Relaxed structures: In0.5625Ga0.4375As/Al0.3125Ga0.6875As0.625Sb0.375 on InP(001)

Each layer is strained to the substrate's lattice, and an alloy is one quasirandom cell.

A superlattice of the two layers (Al9As39Ga26In13Sb9), relaxed in r2SCAN:
96
Lattice="8.3226 0 0 0 8.3226 0 0 0 35.0575" pbc="T T T"
Ga 4.179 4.199 0.712
In 8.303 4.255 0.744
In 4.178 8.3 0.836
In 8.3 8.242 0.902
As 6.141 4.179 2.243
As 2.181 4.258 2.168
As 2.095 8.221 2.404
As 6.22 8.32 2.474
In 2.091 2.151 3.745
Ga 6.219 2.155 3.721
Ga 2.116 6.166 3.722
Ga 6.205 6.18 3.726
As 4.162 6.142 5.116
As 8.319 6.128 5.057
As 4.271 2.188 5.205
As 8.204 2.194 5.176
Ga 4.197 4.198 6.608
Ga 8.281 4.202 6.589
In 4.197 8.296 6.613
In 8.278 8.285 6.6
As 2.077 4.168 7.903
As 6.241 4.268 8.024
As 2.084 0.013 8.117
As 6.229 8.222 8.236
In 6.224 2.149 9.6
In 2.106 2.162 9.593
In 2.104 6.181 9.585
Ga 6.228 6.177 9.588
As 8.218 6.199 11.004
As 0.005 2.111 11.125
As 4.274 6.116 11.093
As 4.165 2.214 11.221
In 4.204 8.287 12.585
In 8.277 8.279 12.583
Ga 4.21 4.208 12.669
In 8.288 4.196 12.672
As 2.181 4.277 14.085
As 2.077 8.206 14.085
As 6.242 0.006 14.219
As 6.154 4.163 14.215
In 2.1 2.069 15.524
Ga 2.088 6.254 15.548
Ga 6.219 2.069 15.593
Ga 6.238 6.258 15.567
As 0.004 6.26 16.939
As 4.16 6.285 16.925
As 4.238 2.043 17.044
As 8.243 2.053 17.005
Ga 4.18 4.207 18.253
Ga 8.305 4.171 18.275
Ga 4.173 8.276 18.415
Al 8.308 8.305 18.408
Sb 2.094 4.165 19.796
Sb 6.23 4.192 19.837
As 2.085 8.297 19.794
As 6.237 8.28 19.822
Al 2.183 1.962 21.246
Al 6.139 1.966 21.244
Ga 2.08 6.32 21.302
Al 6.238 6.345 21.35
As 4.161 2.041 22.707
Sb 0 2.056 22.724
As 0.007 6.28 22.704
As 4.15 6.273 22.696
Ga 4.158 4.171 24.061
Al 4.155 8.308 24.097
Ga 0.004 4.275 24.151
Ga 0.006 8.22 24.198
As 2.109 4.196 25.495
As 6.215 4.197 25.491
As 2.112 8.287 25.492
As 6.211 8.283 25.484
Ga 2.08 2.065 26.807
Ga 6.241 2.062 26.806
Ga 2.173 6.258 26.916
Ga 6.15 6.259 26.914
Sb 0.002 2.027 28.39
Sb 4.159 2.058 28.372
Sb 0 6.278 28.408
As 4.162 6.282 28.366
Ga 4.162 4.282 29.753
Ga -0.001 4.149 29.878
Ga 4.159 8.219 29.911
Al 0.002 8.315 30.095
Sb 2.126 4.175 31.372
Sb 6.197 4.179 31.369
As 2.15 8.279 31.404
As 6.174 8.287 31.391
Al 2.248 1.971 32.828
Al 6.081 1.975 32.817
Ga 2.11 6.308 32.909
Al 6.219 6.331 32.895
Sb 0.002 2.025 34.19
As 8.309 6.311 34.205
As 4.181 6.202 34.307
As 4.167 2.126 34.357
